Relaxed crystal structures

Ag9Si2O8(NO3) (P1), relaxed in r2SCAN+rVV10:
{"group": "P1", "cell": {"a": 5.801, "b": 6.648, "c": 8.478, "alpha": 102.97, "beta": 96.5, "gamma": 98.92}, "sites": [["Ag", "1a", 0, 0, 0], ["Ag", "1a", -0.022, 0.4105, 0.9527], ["Ag", "1a", 0.1469, 0.7231, 0.6263], ["Ag", "1a", 0.2485, 0.214, 0.6314], ["Ag", "1a", 0.2723, 0.8975, 0.3507], ["Ag", "1a", 0.4883, 0.2102, 0.9756], ["Ag", "1a", 0.6855, 0.4968, 0.614], ["Ag", "1a", 0.7168, 0.1791, 0.3155], ["Ag", "1a", 0.8169, 0.6735, 0.334], ["Si", "1a", 0.245, 0.3837, 0.2955], ["Si", "1a", 0.7233, 0.018, 0.6593], ["N", "1a", 0.4938, 0.7113, 0.9873], ["O", "1a", 0.0871, 0.528, 0.2125], ["O", "1a", 0.0934, 0.1431, 0.2611], ["O", "1a", 0.3733, 0.5884, 0.8597], ["O", "1a", 0.3125, 0.4832, 0.4934], ["O", "1a", 0.4787, 0.0216, 0.7383], ["O", "1a", 0.4041, 0.8505, 0.0719], ["O", "1a", 0.4904, 0.3829, 0.2172], ["O", "1a", 0.6562, 0.9208, 0.4616], ["O", "1a", 0.7036, 0.6961, 1.0299], ["O", "1a", 0.8781, 0.8711, 0.7419], ["O", "1a", 0.8779, 0.2583, 0.6948]]}

(NO)(BF4) (Pnma), relaxed in r2SCAN+rVV10:
{"group": "Pnma", "cell": {"a": 7.579, "b": 6.291, "c": 6.805}, "sites": [["N", "4c", 0.2502, 0.25, 0.2153], ["O", "4c", 0.1215, 0.25, 0.1495], ["B", "4c", 0.0904, 0.25, 0.6716], ["F", "4c", 0.24, 0.25, 0.5497], ["F", "4c", -0.0623, 0.25, 0.5565], ["F", "8d", 0.0936, 0.0689, 0.7913]]}

MgAl3NOF12 (R3m), relaxed in r2SCAN+rVV10:
{"group": "R3m", "cell": {"a": 6.901, "c": 17.108}, "sites": [["Mg", "3a", 0, 0, 0.0008], ["Al", "9b", 0.4995, 0.5005, 0.5], ["F", "9b", 0.2065, 0.7935, 0.4838], ["F", "9b", 0.7934, 0.2066, 0.5186], ["F", "9b", 0.4666, 0.5334, 0.6001], ["F", "9b", 0.5324, 0.4676, 0.4003], ["N", "3a", 0, 0, 0.5538], ["O", "3a", 0, 0, 0.6164]]}

MgBe3NOF9 (P3c1), relaxed in r2SCAN+rVV10:
{"group": "P3c1", "cell": {"a": 6.445, "c": 9.566}, "sites": [["Mg", "2b", "1/3", "2/3", 0], ["Be", "6d", 0.056, 0.2804, 0.2509], ["F", "6d", 0.2462, 0.1975, 0.247], ["F", "6d", 0.073, 0.4248, 0.1193], ["F", "6d", 0.08, 0.4167, 0.385], ["N", "2c", "2/3", "1/3", 0.0747], ["O", "2c", "2/3", "1/3", -0.0372]]}

MgSc3NOF12 (R3m), relaxed in r2SCAN+rVV10:
{"group": "R3m", "cell": {"a": 7.604, "c": 18.161}, "sites": [["Mg", "3a", 0, 0, -0.0016], ["Sc", "9b", 0.5002, 0.4998, 0.4983], ["F", "9b", 0.2024, 0.7976, 0.478], ["F", "9b", 0.7979, 0.2021, 0.522], ["F", "9b", 0.4544, 0.5456, 0.601], ["F", "9b", 0.5454, 0.4546, 0.3958], ["N", "3a", 0, 0, 0.5206], ["O", "3a", 0, 0, 0.5795]]}

MgAl3(NO2)F12 (R-3m), relaxed in r2SCAN+rVV10:
{"group": "R-3m", "cell": {"a": 6.983, "c": 17.037}, "sites": [["Mg", "3a", 0, 0, 0], ["Al", "9d", 0.5, 0, 0.5], ["N", "3b", 0, 0, 0.5], ["O", "6c", 0, 0, 0.4345], ["F", "18h", 0.1251, 0.8749, 0.1834], ["F", "18h", 0.1333, 0.8667, 0.9331]]}

LiBeAl3(NO2)F13 (R3m), relaxed in r2SCAN+rVV10:
{"group": "R3m", "cell": {"a": 6.956, "c": 24.521}, "sites": [["Li", "3a", 0, 0, 0.0613], ["Be", "3a", 0, 0, -0.0707], ["F", "3a", 0, 0, -0.0113], ["Al", "9b", 0.5006, 0.4994, 0.5], ["F", "9b", 0.2064, 0.7936, 0.4897], ["F", "9b", 0.7906, 0.2094, 0.5159], ["F", "9b", 0.4554, 0.5446, 0.5702], ["F", "9b", 0.5331, 0.4669, 0.4322], ["N", "3a", 0, 0, 0.4976], ["O", "3a", 0, 0, 0.5431], ["O", "3a", 0, 0, 0.4521]]}

LiBe5(NO2)F12 (P1), relaxed in r2SCAN+rVV10:
{"group": "P1", "cell": {"a": 7.431, "b": 6.825, "c": 7.612, "alpha": 104.67, "beta": 114.66, "gamma": 108.22}, "sites": [["Li", "1a", 0.4882, 0.7721, 0.2265], ["Be", "1a", 0.7173, 0.45, 0.2313], ["Be", "1a", 0.1936, 0.7444, 0.4493], ["Be", "1a", 0.8095, 0.2511, 0.5766], ["Be", "1a", 0.2884, 0.5552, 0.7803], ["Be", "1a", 0.5242, 0.2458, 0.7793], ["F", "1a", 0.5302, 0.5107, 0.1989], ["F", "1a", 0.6791, 0.3067, 0.689], ["F", "1a", 0.2265, 0.5893, 0.5696], ["F", "1a", 0.4248, 0.4163, 0.7707], ["F", "1a", 0.278, 0.6992, 0.3032], ["F", "1a", 0.7453, 0.3429, 0.3973], ["F", "1a", 0.4237, 0.7781, 0.975], ["F", "1a", 0.659, 0.2784, 0.0118], ["F", "1a", 0.3284, 0, 0.6229], ["F", "1a", 0.7344, 0.0015, 0.4793], ["F", "1a", 0.0645, 0.3978, 0.7492], ["F", "1a", -0.0605, 0.6709, 0.3285], ["N", "1a", 0.4678, 0.48, 0.4596], ["O", "1a", 0.6177, 0.648, 0.5909], ["O", "1a", 0.3174, 0.3064, 0.3445]]}

CaAl3(NO2)F12 (R-3m), relaxed in r2SCAN+rVV10:
{"group": "R-3m", "cell": {"a": 7.035, "c": 18.713}, "sites": [["Ca", "3a", 0, 0, 0], ["Al", "9d", 0.5, 0, 0.5], ["N", "3b", 0, 0, 0.5], ["O", "6c", 0, 0, 0.4404], ["F", "18h", 0.1249, 0.8751, 0.177], ["F", "18h", 0.1442, 0.8558, 0.9256]]}

(NO2)AlF4 (P21/c), relaxed in r2SCAN+rVV10:
{"group": "P2_1/c", "cell": {"a": 6.467, "b": 5.147, "c": 5.18, "beta": 101.32}, "sites": [["Al", "2a", 0, 0, 0], ["F", "4e", 0.0295, 0.2423, 0.2645], ["F", "4e", 0.2759, -0.0497, 0.0683], ["N", "2d", 0.5, 0.5, 0], ["O", "4e", 0.6341, 0.5586, -0.094]]}

CaAl3(NO2)F12 (C2/m), relaxed in r2SCAN+rVV10:
{"group": "C2/m", "cell": {"a": 11.939, "b": 7.086, "c": 7.414, "beta": 123.22}, "sites": [["Ca", "2a", 0, 0, 0], ["Al", "2c", 0, 0, 0.5], ["Al", "4f", 0.25, 0.25, 0.5], ["F", "4i", 0.2957, 0, 0.5156], ["F", "8j", 0.1173, 0.1842, 0.5345], ["F", "4i", 0.0715, 0, 0.781], ["F", "8j", 0.8627, 0.2311, 0.7852], ["N", "2b", 0.5, 0, 0], ["O", "4i", 0.5547, 0, 0.9171]]}

CaAl3(NO2)F12 (Cmcm), relaxed in r2SCAN+rVV10:
{"group": "Cmcm", "cell": {"a": 7.032, "b": 11.99, "c": 12.73}, "sites": [["Ca", "4c", 0, 0.3355, 0.25], ["Al", "4b", 0, 0.5, 0], ["Al", "8d", 0.25, 0.25, 0], ["F", "8f", 0, 0.4749, 0.1366], ["F", "16h", 0.2149, 0.2629, 0.1381], ["F", "8f", 0, 0.2103, -0.0188], ["F", "16h", 0.1845, 0.3944, -0.018], ["N", "4c", 0, 0.7582, 0.25], ["O", "4c", 0, 0.6653, 0.25], ["O", "4c", 0, 0.8514, 0.25]]}
